Relaxed structures from a DFT study of Rh on W's site in free-standing monolayer 2H-WSe2

They can include metastable forms and reference structures, such as a clean host or a free molecule. Learned potentials proposed many of the starting structures, and made any amorphous part.

A slab (RhSe72W35, net moment 1 μB), relaxed in HSE06:
108
Lattice="19.7233 0 0 -9.8616 17.0809 0 0 0 19" pbc="T T F"
Se 0.041 2.153 7.621
Se 3.327 1.889 7.82
Se -1.652 4.814 7.801
Se 1.68 4.843 7.784
Se 4.953 4.765 7.841
Se -0.001 7.636 7.839
Se 16.477 1.835 7.859
Se 6.598 1.893 7.854
Se 9.879 1.893 7.862
Se 13.167 1.879 7.862
Se 8.236 4.746 7.86
Se 11.518 4.739 7.864
Se 14.803 4.729 7.854
Se -3.296 7.614 7.856
Se 3.299 7.622 7.852
Se 6.588 7.602 7.872
Se 9.87 7.595 7.88
Se 13.149 7.593 7.872
Se 4.926 10.436 7.887
Se 8.222 10.441 7.905
Se 11.494 10.448 7.904
Se -4.946 10.451 7.883
Se -1.655 10.456 7.868
Se 1.638 10.452 7.87
Se 6.548 13.249 7.917
Se -6.605 13.304 7.908
Se -3.304 13.291 7.888
Se -0.011 13.287 7.876
Se 3.274 13.273 7.89
Se -4.926 16.114 7.868
Se -1.644 16.129 7.87
Se 1.641 16.12 7.874
Se 4.916 16.089 7.908
Se 9.842 13.302 7.97
Se 8.193 16.07 7.983
Se -8.298 16.222 8.035
W -1.585 2.893 9.407
W 1.688 2.93 9.39
W 3.357 0.025 9.548
W 6.576 0 9.53
W 9.862 -0.001 9.53
W 8.234 2.846 9.52
W 11.526 2.838 9.524
W 14.824 2.823 9.512
W 4.949 2.863 9.496
W -3.282 5.707 9.505
W 0.01 5.722 9.469
W 3.303 5.722 9.5
W 6.588 5.696 9.519
W 9.875 5.687 9.528
W 13.164 5.684 9.522
W -4.932 8.542 9.533
W 1.644 8.55 9.519
W 4.931 8.535 9.535
W 8.224 8.533 9.548
W 11.513 8.533 9.546
W -1.647 8.552 9.519
W -3.293 11.389 9.542
W -0.01 11.39 9.536
W 3.273 11.378 9.549
W -1.649 14.238 9.539
W 1.629 14.227 9.544
W 3.275 17.075 9.541
W 6.557 11.354 9.571
W 9.855 11.372 9.585
W 13.145 11.39 9.561
W -8.196 14.239 9.613
W -4.941 14.238 9.558
W 4.9 14.194 9.575
W 8.128 14.182 9.637
W 6.567 17.007 9.578
Rh 9.702 16.612 9.793
Se 0.046 1.794 10.933
Se 16.529 1.909 11.138
Se 3.27 1.953 11.135
Se -1.614 4.739 11.127
Se 1.643 4.752 11.13
Se 6.578 1.912 11.175
Se 9.874 1.901 11.186
Se 13.178 1.9 11.187
Se 8.227 4.74 11.184
Se 11.523 4.735 11.185
Se 14.82 4.727 11.171
Se 4.935 4.752 11.168
Se -3.279 7.587 11.182
Se -0.001 7.587 11.167
Se 3.28 7.588 11.185
Se 6.575 7.576 11.196
Se 9.871 7.573 11.202
Se 13.162 7.573 11.195
Se -4.926 10.429 11.207
Se -1.648 10.433 11.196
Se 1.625 10.427 11.199
Se 4.903 10.405 11.217
Se 8.21 10.407 11.232
Se 11.515 10.418 11.224
Se -6.553 13.268 11.245
Se -3.286 13.285 11.206
Se -0.016 13.282 11.203
Se 3.245 13.263 11.224
Se -4.904 16.139 11.225
Se -1.643 16.14 11.195
Se 1.628 16.131 11.201
Se 4.877 16.112 11.222
Se 6.495 13.204 11.269
Se 9.855 13.257 11.26
Se -8.156 16.129 11.266
Se 8.033 16.003 11.379

A slab (RhSe72W35, net moment 1 μB), relaxed in HSE06:
108
Lattice="19.7233 0 0 -9.8616 17.0809 0 0 0 19" pbc="T T F"
Se 3.281 1.91 7.847
Se 6.573 1.893 7.843
Se 9.866 1.892 7.837
Se 13.163 1.891 7.842
Se 16.465 1.885 7.85
Se 0.019 2.036 7.816
Se 4.933 4.747 7.838
Se 8.22 4.735 7.84
Se 11.512 4.733 7.84
Se 14.801 4.739 7.837
Se -1.644 4.796 7.834
Se 1.651 4.808 7.827
Se -3.29 7.609 7.838
Se -0.001 7.625 7.835
Se 3.291 7.61 7.838
Se 6.573 7.58 7.838
Se 9.864 7.573 7.837
Se 13.155 7.579 7.838
Se -4.937 10.443 7.837
Se 4.93 10.435 7.835
Se 8.207 10.405 7.841
Se 11.517 10.407 7.841
Se -1.648 10.454 7.837
Se 1.642 10.452 7.837
Se 9.859 13.194 7.81
Se -6.59 13.29 7.822
Se -3.302 13.292 7.847
Se -0.004 13.292 7.836
Se 3.29 13.285 7.844
Se 6.569 13.267 7.814
Se -4.944 16.123 7.814
Se -1.651 16.134 7.842
Se 1.647 16.131 7.84
Se 4.936 16.115 7.821
Se 8.298 16.111 7.935
Se -8.358 16.177 7.97
W 3.333 0.001 9.501
W 9.862 0 9.5
Rh -0.101 0.275 9.5
W 8.223 2.838 9.501
W 11.512 2.836 9.5
W 14.812 2.843 9.499
W -1.625 2.911 9.5
W 1.672 2.937 9.501
W 4.931 2.853 9.502
W -3.291 5.712 9.5
W 0.004 5.736 9.501
W 3.295 5.716 9.501
W 6.575 5.687 9.501
W 9.866 5.681 9.501
W 13.158 5.682 9.5
W -4.934 8.546 9.5
W 4.935 8.543 9.501
W 8.217 8.513 9.501
W 11.511 8.514 9.5
W -1.646 8.56 9.501
W 1.645 8.559 9.501
W 9.862 11.34 9.5
W -6.572 11.394 9.5
W -3.296 11.389 9.5
W -0.003 11.399 9.5
W 3.29 11.384 9.5
W 6.564 11.382 9.5
W 8.245 14.083 9.499
W 11.451 14.115 9.5
W -4.958 14.247 9.501
W -1.647 14.237 9.5
W 1.641 14.235 9.5
W 4.945 14.233 9.499
W 6.554 17.045 9.499
W -3.307 17.071 9.501
W 3.303 17.069 9.499
Se -8.359 16.177 11.031
Se 16.464 1.884 11.149
Se 8.297 16.111 11.064
Se 3.281 1.909 11.156
Se 6.573 1.893 11.16
Se 9.867 1.892 11.164
Se 13.164 1.89 11.157
Se 0.018 2.035 11.185
Se 4.933 4.748 11.165
Se 8.22 4.735 11.162
Se 11.512 4.733 11.161
Se 14.801 4.739 11.163
Se -1.644 4.796 11.167
Se 1.65 4.808 11.176
Se -3.29 7.609 11.163
Se -0.001 7.625 11.166
Se 3.291 7.611 11.164
Se 6.573 7.581 11.164
Se 9.864 7.573 11.164
Se 13.155 7.578 11.163
Se -4.937 10.443 11.164
Se 4.93 10.436 11.165
Se 8.207 10.405 11.159
Se 11.517 10.407 11.159
Se -1.648 10.454 11.163
Se 1.642 10.452 11.163
Se 9.859 13.194 11.19
Se -6.59 13.29 11.179
Se -3.302 13.292 11.154
Se -0.004 13.292 11.164
Se 3.291 13.285 11.155
Se 6.568 13.267 11.185
Se -4.943 16.123 11.188
Se -1.65 16.134 11.159
Se 1.648 16.131 11.159
Se 4.937 16.115 11.176

A slab (RhSe72W35, net moment 3 μB), relaxed in HSE06:
108
Lattice="19.7233 0 0 -9.8616 17.0809 0 0 0 19" pbc="T T F"
Se 3.3 1.904 7.841
Se 6.585 1.9 7.837
Se 9.862 1.901 7.836
Se 13.138 1.9 7.837
Se 16.423 1.904 7.842
Se -1.643 4.756 7.824
Se 1.643 4.756 7.824
Se 4.935 4.752 7.838
Se 8.22 4.75 7.837
Se 11.503 4.75 7.837
Se 14.788 4.752 7.838
Se -3.288 7.591 7.836
Se 0 7.589 7.84
Se 3.288 7.592 7.836
Se 6.577 7.597 7.836
Se 9.861 7.599 7.838
Se 13.146 7.597 7.836
Se -4.925 10.433 7.837
Se -1.641 10.433 7.835
Se 1.641 10.433 7.835
Se 4.926 10.434 7.837
Se 8.219 10.447 7.839
Se 11.504 10.447 7.838
Se -6.549 13.272 7.83
Se -3.274 13.276 7.837
Se 0 13.278 7.835
Se 3.274 13.276 7.837
Se 6.55 13.273 7.83
Se -4.886 16.114 7.821
Se -1.633 16.129 7.835
Se 1.633 16.129 7.835
Se 4.886 16.115 7.822
Se 0 1.87 7.891
Se 9.862 13.311 7.856
Se -8.148 16.129 7.854
Se 8.151 16.131 7.856
W 3.381 0.005 9.5
W 9.862 0.002 9.499
W 16.342 0.005 9.501
W 1.678 2.887 9.498
W 4.944 2.853 9.499
W 8.223 2.851 9.499
W 11.5 2.851 9.499
W 14.779 2.853 9.5
W 18.045 2.887 9.499
W -3.285 5.697 9.499
W 0 5.688 9.499
W 3.285 5.697 9.499
W 6.578 5.701 9.499
W 9.861 5.7 9.499
W 13.145 5.701 9.499
W -4.931 8.539 9.499
W -1.645 8.539 9.499
W 1.645 8.539 9.499
W 4.931 8.539 9.499
W 8.218 8.548 9.499
W 11.505 8.548 9.499
W -6.566 11.384 9.499
W -3.28 11.38 9.499
W 0 11.381 9.499
W 3.28 11.38 9.499
W 6.567 11.384 9.5
W 9.862 11.397 9.5
W -8.158 14.235 9.501
W -4.912 14.225 9.499
W -1.635 14.231 9.499
W 1.636 14.231 9.499
W 4.913 14.225 9.5
W 8.159 14.235 9.502
Rh 9.865 16.698 9.506
W -3.269 17.077 9.499
W 3.269 17.077 9.5
Se 0 1.863 11.101
Se 9.862 13.31 11.146
Se 8.148 16.129 11.149
Se 3.3 1.905 11.157
Se 6.585 1.9 11.16
Se 9.861 1.901 11.161
Se 13.138 1.901 11.161
Se 16.423 1.906 11.158
Se -1.643 4.755 11.174
Se 1.643 4.755 11.174
Se 4.936 4.752 11.16
Se 8.22 4.75 11.16
Se 11.503 4.75 11.16
Se 14.787 4.752 11.16
Se -3.288 7.591 11.161
Se 0 7.589 11.158
Se 3.288 7.591 11.161
Se 6.577 7.597 11.161
Se 9.862 7.598 11.159
Se 13.146 7.597 11.161
Se -4.925 10.433 11.161
Se -1.64 10.433 11.163
Se 1.64 10.433 11.163
Se 4.925 10.433 11.162
Se 8.219 10.446 11.161
Se 11.504 10.446 11.16
Se -6.547 13.271 11.17
Se -3.273 13.275 11.161
Se 0 13.278 11.162
Se 3.273 13.276 11.162
Se 6.548 13.271 11.171
Se -8.145 16.128 11.15
Se -4.885 16.114 11.178
Se -1.632 16.129 11.163
Se 1.632 16.129 11.163
Se 4.885 16.115 11.179

A slab (RhSe72W35, net moment 1 μB), relaxed in HSE06:
108
Lattice="19.7233 0 0 -9.8616 17.0809 0 0 0 19" pbc="T T F"
Se -0.009 1.922 7.819
Se 3.31 1.895 7.84
Se 6.587 1.899 7.844
Se 9.862 1.901 7.841
Se 13.137 1.899 7.84
Se 16.411 1.894 7.829
Se -1.649 4.775 7.804
Se 1.646 4.761 7.807
Se 4.94 4.753 7.836
Se 8.222 4.75 7.842
Se 11.503 4.751 7.842
Se 14.786 4.756 7.837
Se -3.29 7.598 7.839
Se 0 7.598 7.836
Se 3.289 7.595 7.836
Se 6.579 7.599 7.841
Se 9.863 7.601 7.846
Se 13.146 7.6 7.843
Se -4.927 10.439 7.848
Se -1.642 10.438 7.841
Se 1.641 10.438 7.84
Se 4.927 10.437 7.844
Se -0.001 13.282 7.844
Se 3.275 13.278 7.846
Se 6.555 13.276 7.846
Se -4.89 16.112 7.836
Se -1.635 16.13 7.845
Se 1.634 16.13 7.843
Se 4.891 16.111 7.83
Se 8.222 10.45 7.851
Se 11.504 10.451 7.854
Se -6.556 13.28 7.852
Se -3.277 13.279 7.851
Se 9.864 13.313 7.882
Se -8.173 16.146 7.907
Se 8.165 16.133 7.886
W 3.384 0.011 9.514
W 9.862 0.004 9.506
W 16.344 0.006 9.507
W 1.684 2.892 9.48
W 4.945 2.857 9.501
W 8.224 2.852 9.504
W 11.501 2.851 9.503
W 14.782 2.856 9.495
W 18.047 2.892 9.457
W -3.284 5.699 9.496
W 0 5.689 9.485
W 3.285 5.697 9.494
W 6.578 5.702 9.501
W 9.863 5.7 9.505
W 13.147 5.702 9.502
W -4.93 8.54 9.506
W -1.645 8.541 9.501
W 1.645 8.541 9.499
W 4.93 8.539 9.502
W 8.218 8.547 9.508
W 11.506 8.548 9.509
W -6.565 11.384 9.515
W -3.28 11.381 9.51
W 0 11.384 9.506
W 3.28 11.381 9.506
W 6.565 11.382 9.511
W 9.862 11.395 9.519
W -8.161 14.229 9.536
W -4.913 14.227 9.518
W -1.636 14.232 9.51
W 1.636 14.232 9.507
W 4.913 14.224 9.511
W 8.159 14.227 9.528
W -3.272 17.078 9.509
W 3.272 17.078 9.505
Rh 9.855 16.693 9.601
Se 0.008 1.78 10.994
Se 16.436 1.911 11.144
Se 3.298 1.915 11.159
Se 6.584 1.906 11.166
Se 9.863 1.904 11.168
Se 13.145 1.904 11.163
Se -1.635 4.741 11.158
Se 1.64 4.753 11.163
Se 4.933 4.756 11.16
Se 8.22 4.751 11.165
Se 11.505 4.75 11.165
Se 14.792 4.752 11.159
Se -3.284 7.588 11.164
Se 0.001 7.584 11.154
Se 3.285 7.588 11.161
Se 6.575 7.595 11.166
Se 9.862 7.596 11.168
Se 13.149 7.594 11.168
Se -4.921 10.43 11.173
Se -1.638 10.431 11.169
Se 1.64 10.43 11.167
Se 4.921 10.429 11.169
Se 8.216 10.441 11.173
Se 11.507 10.441 11.175
Se -6.54 13.264 11.193
Se -3.27 13.276 11.174
Se 0.001 13.279 11.171
Se 3.271 13.275 11.171
Se 6.539 13.262 11.187
Se 9.859 13.298 11.175
Se -8.127 16.113 11.196
Se -4.886 16.119 11.194
Se -1.632 16.132 11.172
Se 1.634 16.132 11.17
Se 4.886 16.118 11.186
Se 8.124 16.108 11.189

A slab (RhSe72W35, charge -1), relaxed in r2SCAN+rVV10:
108
Lattice="19.7951 0 0 -9.8975 17.143 0 0 0 19" pbc="T T F"
Se 8.097 16.032 7.613
Se 9.896 1.901 7.845
Se 13.222 1.899 7.825
Se 16.588 1.896 7.839
Se 11.56 4.749 7.838
Se 14.876 4.75 7.833
Se -3.292 7.635 7.844
Se 6.592 7.599 7.847
Se 9.904 7.596 7.833
Se 13.211 7.602 7.834
Se 8.236 10.433 7.815
Se 11.563 10.447 7.829
Se -4.952 10.482 7.839
Se -1.659 10.492 7.846
Se 1.635 10.481 7.842
Se 4.93 10.455 7.823
Se -6.6 13.344 7.836
Se -0.022 13.339 7.838
Se 3.268 13.314 7.81
Se 6.556 13.26 7.763
Se 9.922 13.256 7.772
Se 1.63 16.186 7.828
Se 4.899 16.162 7.77
Se 3.262 1.915 7.95
Se 6.577 1.908 7.878
Se 0.044 2.007 7.934
Se 8.246 4.749 7.855
Se -1.619 4.812 7.88
Se 1.671 4.822 7.89
Se 4.944 4.756 7.88
Se 0.003 7.648 7.861
Se 3.299 7.634 7.861
Se -3.322 13.349 7.859
Se -4.994 16.208 7.876
Se -1.674 16.197 7.856
Se -8.413 16.213 8.028
W 8.253 14.182 9.373
W 4.937 14.265 9.442
W 6.613 17.05 9.377
W 6.585 0 9.535
W 8.255 2.849 9.523
W 11.566 2.843 9.498
W 14.888 2.836 9.485
W -3.302 5.737 9.513
W 6.603 5.709 9.526
W 9.91 5.701 9.505
W 13.219 5.696 9.499
W 3.321 5.758 9.549
W 8.252 8.548 9.496
W 11.556 8.547 9.495
W -4.949 8.575 9.503
W -1.652 8.596 9.518
W 1.649 8.598 9.525
W 4.952 8.58 9.512
W -6.598 11.433 9.502
W -3.31 11.434 9.512
W -0.009 11.443 9.509
W 3.294 11.427 9.494
W 6.577 11.4 9.476
W 9.888 11.389 9.473
W 11.507 14.167 9.515
W -4.97 14.297 9.53
W -1.658 14.29 9.515
W 1.641 14.282 9.492
W -0.002 17.14 9.507
W 3.298 17.129 9.478
W -1.585 2.921 9.555
W 4.952 2.871 9.563
W 1.637 2.99 9.617
W 0.021 5.777 9.552
W -6.607 17.106 9.585
Rh 0.393 0.456 9.756
Se 8.419 16.214 10.876
Se 16.55 1.814 11.109
Se 13.233 1.885 11.147
Se 8.238 10.456 11.147
Se 3.31 13.34 11.143
Se 6.608 13.334 11.102
Se 9.839 13.278 11.138
Se 4.984 16.168 11.103
Se 3.307 1.921 11.234
Se 6.614 1.903 11.202
Se 9.921 1.898 11.173
Se 11.568 4.746 11.162
Se 14.863 4.731 11.164
Se -1.662 4.837 11.2
Se 4.967 4.783 11.213
Se 8.267 4.758 11.181
Se -3.308 7.64 11.177
Se 6.608 7.623 11.176
Se 9.907 7.607 11.164
Se 13.204 7.602 11.163
Se -0.004 7.68 11.203
Se 3.313 7.67 11.197
Se -4.961 10.476 11.171
Se -1.658 10.499 11.18
Se 1.649 10.507 11.176
Se 4.949 10.49 11.167
Se 11.54 10.456 11.151
Se -6.613 13.313 11.2
Se -3.309 13.335 11.179
Se 0.001 13.344 11.173
Se -8.241 16.128 11.235
Se -4.938 16.181 11.222
Se -1.644 16.19 11.182
Se 1.663 16.184 11.157
Se 1.681 4.893 11.254
Se 0.013 2.18 11.387

A slab (RhSe72W35, charge -1), relaxed in r2SCAN+rVV10:
108
Lattice="19.7951 0 0 -9.8975 17.143 0 0 0 19" pbc="T T F"
Se -0.063 2.112 7.613
Se 3.244 1.827 7.838
Se 6.573 1.884 7.832
Se 9.875 1.899 7.833
Se 13.161 1.904 7.827
Se 16.415 1.922 7.77
Se 4.931 4.741 7.824
Se -1.693 4.834 7.762
Se 1.649 4.817 7.769
Se 8.229 4.756 7.836
Se 11.522 4.766 7.831
Se 14.814 4.793 7.814
Se -3.309 7.645 7.821
Se 3.304 7.636 7.826
Se 6.595 7.621 7.843
Se 13.181 7.633 7.846
Se -0.001 7.653 7.809
Se -1.638 10.485 7.841
Se 1.665 10.491 7.837
Se 0.018 13.333 7.844
Se -1.64 16.175 7.842
Se 1.655 16.189 7.837
Se 4.958 16.186 7.834
Se 9.886 7.626 7.854
Se -4.937 10.467 7.859
Se 4.966 10.492 7.854
Se 8.261 10.492 7.876
Se 11.544 10.482 7.878
Se -6.557 13.284 7.888
Se -3.276 13.314 7.859
Se 3.323 13.344 7.858
Se 6.636 13.363 7.874
Se 9.924 13.359 7.948
Se -8.182 16.099 7.933
Se -4.921 16.138 7.879
Se 8.35 16.322 8.027
W 1.561 2.889 9.376
W 18.051 2.904 9.372
W -0.013 5.733 9.441
W 16.412 0.093 9.514
W 4.909 2.83 9.484
W 8.22 2.846 9.497
W 11.52 2.86 9.494
W 14.815 2.885 9.471
W -3.313 5.745 9.474
W 3.287 5.721 9.477
W 6.576 5.703 9.496
W 9.878 5.709 9.504
W 13.174 5.722 9.495
W -4.944 8.563 9.511
W -1.649 8.575 9.492
W 1.65 8.58 9.49
W 4.946 8.573 9.506
W 8.237 8.568 9.521
W 11.54 8.568 9.525
W -6.572 11.387 9.547
W -3.277 11.414 9.523
W 0.016 11.428 9.508
W 3.307 11.432 9.513
W 6.604 11.439 9.533
W -1.627 14.274 9.516
W 1.659 14.292 9.51
W 4.968 14.297 9.529
W -3.279 17.132 9.512
W 0.002 17.14 9.502
W 3.301 17.139 9.5
W 9.907 11.417 9.562
W -8.127 14.229 9.616
W -4.905 14.235 9.551
W 8.22 14.311 9.584
W -6.576 17.053 9.554
Rh 10.097 16.573 9.756
Se -0.067 1.743 10.875
Se 3.193 1.902 11.108
Se 13.182 1.92 11.15
Se 16.475 1.982 11.137
Se 1.611 4.741 11.101
Se 4.913 4.739 11.146
Se -1.655 4.751 11.101
Se 14.833 4.78 11.145
Se 0 7.605 11.142
Se 6.562 1.904 11.162
Se 9.879 1.906 11.161
Se 8.223 4.751 11.161
Se 11.53 4.759 11.163
Se -3.288 7.611 11.165
Se 3.287 7.609 11.156
Se 6.58 7.601 11.171
Se 9.883 7.604 11.179
Se 13.195 7.607 11.175
Se -4.912 10.437 11.196
Se 11.556 10.448 11.212
Se -1.623 10.46 11.175
Se 1.658 10.469 11.171
Se 4.946 10.47 11.181
Se 8.238 10.462 11.201
Se -3.245 13.305 11.202
Se 0.024 13.328 11.178
Se 3.305 13.34 11.177
Se 6.584 13.328 11.22
Se 9.907 13.317 11.233
Se -4.878 16.162 11.198
Se -1.627 16.186 11.176
Se 1.655 16.2 11.169
Se 4.938 16.212 11.198
Se 8.19 16.215 11.233
Se -6.501 13.238 11.253
Se -8.015 16.039 11.387

A slab (RhSe72W35, charge -1, net moment 2 μB), relaxed in r2SCAN+rVV10:
108
Lattice="19.7951 0 0 -9.8975 17.143 0 0 0 19" pbc="T T F"
Se 0 2.11 7.653
Se -1.668 4.831 7.8
Se 1.669 4.83 7.801
Se 0.001 7.655 7.849
Se 3.314 1.871 7.852
Se 6.606 1.895 7.87
Se 9.898 1.903 7.871
Se 13.189 1.895 7.869
Se 16.482 1.871 7.851
Se 4.957 4.769 7.858
Se 8.251 4.765 7.873
Se 11.545 4.765 7.873
Se 14.839 4.769 7.857
Se -3.307 7.642 7.863
Se 3.308 7.641 7.863
Se 6.606 7.631 7.882
Se 9.898 7.631 7.891
Se 13.19 7.631 7.882
Se -4.951 10.482 7.894
Se -1.65 10.487 7.877
Se 1.651 10.487 7.877
Se 4.952 10.482 7.894
Se 8.257 10.495 7.917
Se 11.539 10.495 7.917
Se -6.595 13.33 7.923
Se -3.296 13.327 7.899
Se 0.001 13.331 7.882
Se 3.298 13.327 7.899
Se 6.597 13.331 7.923
Se -4.92 16.155 7.886
Se -1.643 16.182 7.879
Se 1.644 16.182 7.879
Se 4.921 16.155 7.885
Se 9.898 13.372 7.989
Se -8.246 16.222 8.033
Se 8.247 16.223 8.033
W -1.655 2.914 9.412
W 1.657 2.913 9.413
W 9.898 0.001 9.541
W 4.949 2.861 9.518
W 8.249 2.856 9.535
W 11.547 2.856 9.534
W 14.847 2.861 9.517
W -3.3 5.733 9.514
W 0 5.733 9.481
W 3.3 5.733 9.515
W 6.599 5.716 9.534
W 9.898 5.714 9.542
W 13.197 5.716 9.534
W -4.946 8.571 9.547
W -1.649 8.578 9.53
W 1.651 8.578 9.53
W 4.947 8.571 9.547
W 0.001 11.428 9.546
W -3.284 17.134 9.547
W 3.285 17.134 9.546
W 8.247 8.573 9.561
W 11.549 8.573 9.561
W -6.584 11.417 9.579
W -3.29 11.421 9.557
W 3.291 11.421 9.557
W 6.585 11.417 9.579
W 9.898 11.427 9.6
W -8.168 14.272 9.645
W -4.93 14.27 9.581
W -1.639 14.282 9.552
W 1.64 14.282 9.552
W 4.931 14.27 9.58
W 8.17 14.272 9.644
W -6.498 17.134 9.58
W 6.498 17.134 9.579
Rh 9.898 16.555 9.816
Se 0 1.756 10.933
Se -1.631 4.751 11.145
Se 1.632 4.751 11.145
Se 3.257 1.942 11.157
Se 6.592 1.914 11.196
Se 9.898 1.91 11.201
Se 13.204 1.914 11.195
Se 16.539 1.942 11.156
Se 4.939 4.762 11.186
Se 8.245 4.76 11.2
Se 11.551 4.76 11.2
Se 14.857 4.762 11.185
Se -3.288 7.611 11.198
Se 0.001 7.607 11.181
Se 3.289 7.611 11.199
Se 6.592 7.608 11.211
Se 9.898 7.609 11.217
Se 13.204 7.608 11.211
Se -4.928 10.455 11.228
Se -1.639 10.464 11.212
Se 1.641 10.464 11.212
Se 4.929 10.455 11.227
Se 8.239 10.461 11.243
Se 11.557 10.461 11.243
Se -3.27 13.319 11.228
Se 0.001 13.326 11.218
Se 3.272 13.319 11.228
Se -1.635 16.193 11.212
Se 1.636 16.193 11.212
Se -6.538 13.285 11.278
Se 6.539 13.286 11.277
Se 9.898 13.324 11.275
Se -8.084 16.135 11.347
Se 8.085 16.136 11.347
Se -4.882 16.178 11.254
Se 4.883 16.178 11.253

A slab (RhSe72W35, charge -1, net moment 4 μB), relaxed in r2SCAN+rVV10:
108
Lattice="19.7951 0 0 -9.8975 17.143 0 0 0 19" pbc="T T F"
Se 6.596 1.903 7.837
Se 9.898 1.904 7.834
Se 13.199 1.903 7.836
Se -1.647 4.802 7.812
Se 1.647 4.801 7.813
Se 4.944 4.762 7.837
Se 8.246 4.759 7.837
Se 11.549 4.76 7.837
Se 14.851 4.762 7.837
Se -3.3 7.628 7.834
Se 0 7.635 7.836
Se 3.3 7.628 7.834
Se 6.597 7.616 7.836
Se 9.898 7.616 7.836
Se 13.198 7.616 7.835
Se -4.944 10.473 7.833
Se -1.646 10.479 7.832
Se 1.647 10.478 7.832
Se 4.944 10.473 7.833
Se 8.246 10.472 7.837
Se 11.549 10.472 7.837
Se -6.577 13.318 7.827
Se -3.287 13.324 7.834
Se 0 13.331 7.831
Se 3.287 13.324 7.834
Se 6.578 13.318 7.827
Se 9.898 13.325 7.838
Se -8.192 16.171 7.846
Se -4.911 16.168 7.814
Se -1.643 16.188 7.835
Se 1.643 16.188 7.835
Se 4.912 16.168 7.813
Se 8.194 16.172 7.848
Se 0 1.921 7.889
Se 3.282 1.897 7.852
Se 16.514 1.897 7.853
W 9.898 0 9.5
W -1.664 2.946 9.5
W 1.666 2.943 9.5
W 4.947 2.856 9.5
W 8.249 2.854 9.5
W 11.547 2.853 9.5
W 14.848 2.856 9.5
W -3.293 5.73 9.5
W 0 5.732 9.5
W 3.293 5.729 9.5
W 6.596 5.713 9.5
W 9.898 5.711 9.5
W 13.2 5.713 9.5
W -4.949 8.573 9.5
W -1.651 8.582 9.5
W 1.651 8.581 9.5
W 4.949 8.573 9.5
W 8.246 8.567 9.5
W 11.549 8.567 9.5
W -6.587 11.423 9.5
W -3.293 11.422 9.5
W 0 11.43 9.5
W 3.294 11.422 9.5
W 6.588 11.423 9.5
W 9.898 11.423 9.5
W -8.217 14.239 9.5
W 8.218 14.239 9.5
W -4.93 14.278 9.5
W -1.642 14.281 9.5
W 1.642 14.281 9.5
W 4.931 14.278 9.5
Rh 9.899 16.822 9.499
W -6.518 17.113 9.5
W -3.292 17.134 9.5
W 3.292 17.134 9.499
W 6.518 17.111 9.5
Se 0 1.922 11.113
Se 3.283 1.897 11.148
Se 16.513 1.897 11.147
Se 6.597 1.903 11.163
Se 9.898 1.904 11.165
Se 13.199 1.903 11.163
Se -1.647 4.803 11.188
Se 1.647 4.802 11.188
Se 4.944 4.762 11.163
Se 8.247 4.759 11.163
Se 11.549 4.759 11.162
Se 14.851 4.762 11.163
Se -3.3 7.628 11.166
Se 0 7.635 11.164
Se 3.3 7.628 11.166
Se 6.597 7.616 11.164
Se 9.898 7.616 11.163
Se 13.198 7.616 11.164
Se -4.944 10.473 11.166
Se -1.646 10.479 11.167
Se 1.647 10.479 11.167
Se 4.944 10.473 11.166
Se 8.246 10.472 11.163
Se 11.549 10.472 11.163
Se -6.577 13.318 11.172
Se -3.287 13.324 11.165
Se 0 13.331 11.168
Se 3.287 13.324 11.165
Se 6.578 13.318 11.172
Se 9.898 13.325 11.161
Se -8.192 16.172 11.153
Se -4.911 16.168 11.185
Se -1.642 16.188 11.165
Se 1.643 16.188 11.164
Se 4.912 16.168 11.186
Se 8.194 16.172 11.151
